Relaxed crystal structures

Bi2O3 (I213), relaxed in HSE06:
{"group": "I2_13", "cell": {"a": 11.354}, "sites": [["Bi", "8a", 0.291, 0.291, 0.291], ["Bi", "12b", 0.4524, 0, 0.25], ["Bi", "12b", 0.943, 0, 0.25], ["O", "24c", 0.4151, 0.1361, 0.4145], ["O", "24c", 0.1558, 0.3589, 0.1779]]}

Bi2O3 (I213), no spin, relaxed in HSE06:
{"group": "I2_13", "cell": {"a": 11.356}, "sites": [["Bi", "8a", 0.2911, 0.2911, 0.2911], ["Bi", "12b", 0.4523, 0, 0.25], ["Bi", "12b", 0.9429, 0, 0.25], ["O", "24c", 0.0848, 0.1361, 0.5855], ["O", "24c", 0.141, 0.178, 0.844]]}

Bi2O5 (C2/c), relaxed in HSE06:
{"group": "C2/c", "cell": {"a": 13.398, "b": 5.033, "c": 5.707, "beta": 104.26}, "sites": [["Bi", "8f", 0.1378, 0.2579, 0.2779], ["O", "4e", 0, 0.0745, 0.25], ["O", "8f", 0.1005, 0.5912, 0.4422], ["O", "8f", 0.2966, 0.4206, 0.3793]]}
